Relaxed structures: P4/nmm PbClF(001) on F-43m CdTe(100)

5 cells of PbClF(001) on 4 of CdTe(100), with [2-10] along [01-1]; the film is strained by +1.0% and +1.0% in the plane and −1.1% along its normal. The learned potential PET-MAD placed the film on the substrate, for up to three pairs of terminations. DFT then relaxed up to 6 Å on each side of the interface, with the rest of the substrate held and the rest of the film rigid, and the same atoms of each slab alone.

The interface (28 Cd, 30 Cl, 30 F, 30 Pb and 28 Te atoms), relaxed in r2SCAN+rVV10:
146
Lattice="0 9.2304 0 -9.2304 0 0 0 0 56" pbc="T T F"
Cd -6.926 2.304 6.934
Cd -2.311 6.919 6.934
Te -4.296 2.308 6.966
Te -0.323 2.311 6.97
Te -8.912 6.923 6.966
Te -4.938 6.926 6.97
Cd 0 0.001 8.646
Cd -4.615 4.616 8.646
Cd -4.615 0.003 8.65
Cd 0 4.618 8.65
Te -6.925 0.015 10.297
Te -6.922 4.602 10.296
Te -2.309 4.63 10.297
Te -2.307 9.217 10.296
Cd -6.923 2.308 11.922
Cd -2.308 2.308 11.922
Cd -6.923 6.923 11.922
Cd -2.308 6.923 11.922
Te -4.615 2.308 13.553
Te 0 2.308 13.553
Te -4.615 6.923 13.553
Te 0 6.923 13.553
Cd -4.615 0 15.185
Cd 0 0 15.185
Cd -4.615 4.615 15.185
Cd 0 4.615 15.185
Te -6.923 0 16.817
Te -2.308 0 16.817
Te -6.923 4.615 16.817
Te -2.308 4.615 16.817
Cd -6.923 2.308 18.449
Cd -2.308 2.308 18.449
Cd -6.923 6.923 18.449
Cd -2.308 6.923 18.449
Te -4.615 2.308 20.08
Te 0 2.308 20.08
Te -4.615 6.923 20.08
Te 0 6.923 20.08
Cd -4.615 0 21.712
Cd 0 0 21.712
Cd -4.615 4.615 21.712
Cd 0 4.615 21.712
Te -6.943 4.673 23.332
Te -2.288 4.686 23.347
Te -6.902 9.157 23.332
Te -2.325 9.173 23.344
Cd -6.938 2.297 24.849
Cd -2.32 2.316 24.877
Cd -6.892 6.914 25.088
Cd -2.279 6.932 25.109
Te -0.005 1.691 26.473
Te -4.647 2.929 26.468
Te -4.6 6.885 26.809
Te -9.181 6.969 26.805
Cd -4.588 0.318 26.91
Cd -9.229 4.305 26.917
Cl -7.624 8.838 29.744
Cl -4.021 1.217 29.776
Cl -0.393 3.448 29.789
Cl -6.03 5.065 29.78
Cl -2.226 6.95 29.84
Pb -8.647 6.074 30.742
Pb -5.021 7.828 30.744
Pb -1.312 0.436 30.823
Pb -6.835 2.335 30.83
Pb -3.131 4.231 30.832
F -8.675 1.435 32.242
F -2.216 2.329 32.223
F -4.992 3.23 32.243
F -5.904 0.488 32.27
F -7.765 4.175 32.281
F -1.336 5.093 32.271
F -4.063 5.974 32.274
F -6.84 6.945 32.281
F -0.37 7.915 32.272
F -3.095 8.798 32.271
Pb -4.057 1.394 33.705
Pb -0.379 3.267 33.707
Pb -5.926 5.101 33.72
Pb -2.219 6.948 33.722
Pb -7.743 8.798 33.717
Cl -1.296 0.488 34.751
Cl -6.834 2.334 34.751
Cl -3.142 4.18 34.751
Cl -8.68 6.026 34.751
Cl -4.988 7.872 34.751
Cl -4.064 1.412 36.878
Cl -0.372 3.258 36.878
Cl -5.91 5.104 36.878
Cl -2.218 6.95 36.878
Cl -7.757 8.796 36.878
Pb -1.297 0.488 37.909
Pb -6.836 2.334 37.909
Pb -3.143 4.181 37.909
Pb -8.682 6.027 37.909
Pb -4.989 7.873 37.909
F -5.914 0.488 39.375
F -8.682 1.41 39.371
F -2.222 2.334 39.375
F -4.99 3.256 39.371
F -7.76 4.181 39.375
F -1.298 5.102 39.371
F -4.068 6.027 39.375
F -6.836 6.948 39.371
F -0.376 7.873 39.375
F -3.144 8.794 39.371
Pb -4.065 1.415 40.833
Pb -0.373 3.261 40.833
Pb -5.911 5.107 40.833
Pb -2.219 6.953 40.833
Pb -7.757 8.799 40.833
Cl -1.296 0.488 41.865
Cl -6.834 2.334 41.865
Cl -3.142 4.18 41.865
Cl -8.68 6.026 41.865
Cl -4.988 7.872 41.865
Cl -4.064 1.412 43.993
Cl -0.372 3.258 43.993
Cl -5.91 5.104 43.993
Cl -2.218 6.95 43.993
Cl -7.757 8.796 43.993
Pb -1.298 0.49 45.042
Pb -6.836 2.336 45.042
Pb -3.144 4.182 45.042
Pb -8.682 6.028 45.042
Pb -4.99 7.874 45.042
F -5.911 0.491 46.507
F -8.678 1.41 46.506
F -2.219 2.337 46.507
F -4.986 3.256 46.506
F -7.757 4.183 46.507
F -1.294 5.102 46.506
F -4.065 6.029 46.507
F -6.832 6.949 46.506
F -0.372 7.875 46.507
F -3.14 8.795 46.506
Pb -4.077 1.413 47.979
Pb -0.385 3.26 47.979
Pb -5.923 5.106 47.979
Pb -2.231 6.952 47.979
Pb -7.769 8.798 47.979
Cl -1.284 0.49 49.043
Cl -6.822 2.336 49.043
Cl -3.13 4.182 49.043
Cl -8.668 6.028 49.043
Cl -4.976 7.874 49.043

The strained slab of P4/nmm PbClF(001) alone (30 Cl, 30 F and 30 Pb atoms), relaxed in r2SCAN+rVV10:
90
Lattice="0 9.2304 0 -9.2304 0 0 0 0 33.6" pbc="T T F"
Cl -4.066 1.408 7.16
Cl -0.364 3.256 7.178
Cl -5.908 5.104 7.179
Cl -2.213 6.951 7.162
Cl -7.753 8.79 7.175
Pb -1.304 0.489 8.22
Pb -6.839 2.332 8.226
Pb -3.145 4.185 8.219
Pb -8.683 6.029 8.232
Pb -4.99 7.874 8.228
F -5.908 0.483 9.684
F -8.684 1.412 9.681
F -2.221 2.333 9.682
F -4.983 3.254 9.677
F -7.758 4.174 9.687
F -1.293 5.107 9.683
F -4.06 6.03 9.684
F -6.826 6.949 9.687
F -0.372 7.879 9.681
F -3.142 8.803 9.685
Pb -4.066 1.411 11.143
Pb -0.374 3.258 11.144
Pb -5.909 5.101 11.139
Pb -2.216 6.954 11.14
Pb -7.756 8.795 11.14
Cl -1.294 0.488 12.179
Cl -6.832 2.334 12.179
Cl -3.14 4.18 12.179
Cl -8.678 6.026 12.179
Cl -4.986 7.872 12.179
Cl -4.063 1.411 14.306
Cl -0.371 3.258 14.306
Cl -5.909 5.104 14.306
Cl -2.216 6.95 14.306
Cl -7.755 8.796 14.306
Pb -1.296 0.488 15.337
Pb -6.834 2.334 15.337
Pb -3.142 4.18 15.337
Pb -8.68 6.026 15.337
Pb -4.988 7.872 15.337
F -5.912 0.488 16.803
F -8.681 1.409 16.799
F -2.22 2.334 16.803
F -4.988 3.256 16.799
F -7.759 4.18 16.803
F -1.296 5.102 16.799
F -4.066 6.026 16.803
F -6.834 6.948 16.799
F -0.374 7.872 16.803
F -3.142 8.794 16.799
Pb -4.064 1.415 18.261
Pb -0.371 3.261 18.261
Pb -5.91 5.107 18.261
Pb -2.217 6.953 18.261
Pb -7.756 8.799 18.261
Cl -1.294 0.488 19.294
Cl -6.832 2.334 19.294
Cl -3.14 4.18 19.294
Cl -8.678 6.026 19.294
Cl -4.986 7.872 19.294
Cl -4.063 1.411 21.421
Cl -0.371 3.258 21.421
Cl -5.909 5.104 21.421
Cl -2.216 6.95 21.421
Cl -7.755 8.796 21.421
Pb -1.296 0.489 22.47
Pb -6.834 2.336 22.47
Pb -3.142 4.182 22.47
Pb -8.681 6.028 22.47
Pb -4.988 7.874 22.47
F -5.909 0.49 23.934
F -8.676 1.41 23.934
F -2.217 2.336 23.934
F -4.984 3.256 23.934
F -7.755 4.182 23.934
F -1.292 5.102 23.934
F -4.063 6.029 23.934
F -6.83 6.948 23.934
F -0.371 7.875 23.934
F -3.138 8.794 23.934
Pb -4.076 1.413 25.407
Pb -0.384 3.259 25.407
Pb -5.922 5.105 25.407
Pb -2.229 6.952 25.407
Pb -7.768 8.798 25.407
Cl -1.282 0.49 26.471
Cl -6.82 2.336 26.471
Cl -3.128 4.182 26.471
Cl -8.666 6.028 26.471
Cl -4.974 7.874 26.471

The interface (28 Cd, 30 Cl, 30 F, 30 Pb and 28 Te atoms), relaxed in r2SCAN+rVV10:
146
Lattice="0 9.2304 0 -9.2304 0 0 0 0 60.48" pbc="T T F"
Te -0.024 2.299 7.566
Te -4.64 6.915 7.566
Cd -9.229 0.595 9.637
Cd -9.217 4.02 9.627
Cd -4.614 5.21 9.637
Cd -4.602 8.635 9.627
Te -6.919 0.006 11.151
Te -2.306 0.007 11.162
Te -6.921 4.622 11.162
Te -2.304 4.622 11.151
Cd -6.899 2.311 12.806
Cd -2.329 2.32 12.808
Cd -6.945 6.935 12.808
Cd -2.283 6.926 12.806
Te -4.615 2.308 14.428
Te 0 2.308 14.428
Te -4.615 6.923 14.428
Te 0 6.923 14.428
Cd -4.615 0 16.06
Cd 0 0 16.06
Cd -4.615 4.615 16.06
Cd 0 4.615 16.06
Te -6.923 0 17.692
Te -2.308 0 17.692
Te -6.923 4.615 17.692
Te -2.308 4.615 17.692
Cd -6.923 2.308 19.323
Cd -2.308 2.308 19.323
Cd -6.923 6.923 19.323
Cd -2.308 6.923 19.323
Te -4.615 2.308 20.955
Te 0 2.308 20.955
Te -4.615 6.923 20.955
Te 0 6.923 20.955
Cd -4.615 0 22.587
Cd 0 0 22.587
Cd -4.615 4.615 22.587
Cd 0 4.615 22.587
Te -6.923 0 24.218
Te -2.308 0 24.218
Te -6.923 4.615 24.218
Te -2.308 4.615 24.218
Cd -6.836 6.898 25.835
Cd -2.351 6.929 25.805
Cd -6.924 2.317 25.864
Cd -2.308 2.275 25.891
Te -9.226 7.217 27.282
Te -9.214 2.54 27.529
Te -4.572 6.82 27.511
Te -4.634 2.2 27.585
Cd -8.726 0.268 29.04
Cd -0.407 5.083 28.956
Cd -3.887 4.517 29.058
Cd -5.297 9.104 29.067
Te -7.144 8.369 30.881
Te -2.056 4.686 31.005
Cl -1.48 9.099 33.516
Cl -7.039 1.865 33.62
Cl -8.777 5.454 33.571
Cl -5.101 7.19 33.585
Cl -3.495 3.489 33.758
Pb -2.457 6.384 34.613
Pb -7.997 8.178 34.608
Pb -4.314 0.818 34.696
Pb -0.56 2.651 34.665
Pb -6.14 4.5 34.708
F -8.904 0.829 36.068
F -2.426 1.706 36.104
F -8.011 3.578 36.136
F -1.494 4.49 36.09
F -4.245 5.455 36.138
F -7.057 6.378 36.123
F -0.564 7.292 36.068
F -3.33 8.178 36.091
F -6.135 9.108 36.099
F -5.224 2.61 36.171
Pb -7.049 1.717 37.595
Pb -3.344 3.592 37.557
Pb -8.909 5.434 37.563
Pb -5.204 7.263 37.572
Pb -1.502 9.113 37.564
Cl -4.271 0.804 38.591
Cl -0.578 2.65 38.591
Cl -6.117 4.496 38.591
Cl -2.425 6.342 38.591
Cl -7.963 8.188 38.591
Cl -7.039 1.727 40.719
Cl -3.347 3.574 40.719
Cl -8.885 5.42 40.719
Cl -5.193 7.266 40.719
Cl -1.501 9.112 40.719
Pb -4.272 0.804 41.75
Pb -0.58 2.65 41.75
Pb -6.118 4.496 41.75
Pb -2.426 6.342 41.75
Pb -7.965 8.188 41.75
F -8.889 0.804 43.215
F -2.427 1.725 43.211
F -5.197 2.65 43.215
F -7.965 3.571 43.211
F -1.505 4.496 43.215
F -4.273 5.418 43.211
F -7.043 6.342 43.215
F -0.581 7.264 43.211
F -3.351 8.188 43.215
F -6.119 9.11 43.211
Pb -7.04 1.73 44.674
Pb -3.348 3.576 44.674
Pb -8.886 5.423 44.674
Pb -5.194 7.269 44.674
Pb -1.502 9.115 44.674
Cl -4.271 0.804 45.706
Cl -0.578 2.65 45.706
Cl -6.117 4.496 45.706
Cl -2.425 6.342 45.706
Cl -7.963 8.188 45.706
Cl -7.039 1.727 47.833
Cl -3.347 3.574 47.833
Cl -8.885 5.42 47.833
Cl -5.193 7.266 47.833
Cl -1.501 9.112 47.833
Pb -4.273 0.805 48.882
Pb -0.581 2.651 48.882
Pb -6.119 4.498 48.882
Pb -2.427 6.344 48.882
Pb -7.965 8.19 48.882
F -8.886 0.806 50.347
F -2.422 1.726 50.347
F -5.193 2.652 50.347
F -7.961 3.572 50.347
F -1.501 4.498 50.347
F -4.269 5.418 50.347
F -7.04 6.344 50.347
F -0.576 7.264 50.347
F -3.347 8.191 50.347
F -6.115 9.11 50.347
Pb -7.052 1.729 51.82
Pb -3.36 3.575 51.82
Pb -8.898 5.421 51.82
Pb -5.206 7.267 51.82
Pb -1.514 9.113 51.82
Cl -4.259 0.806 52.883
Cl -0.567 2.652 52.883
Cl -6.105 4.498 52.883
Cl -2.413 6.344 52.883
Cl -7.951 8.19 52.883
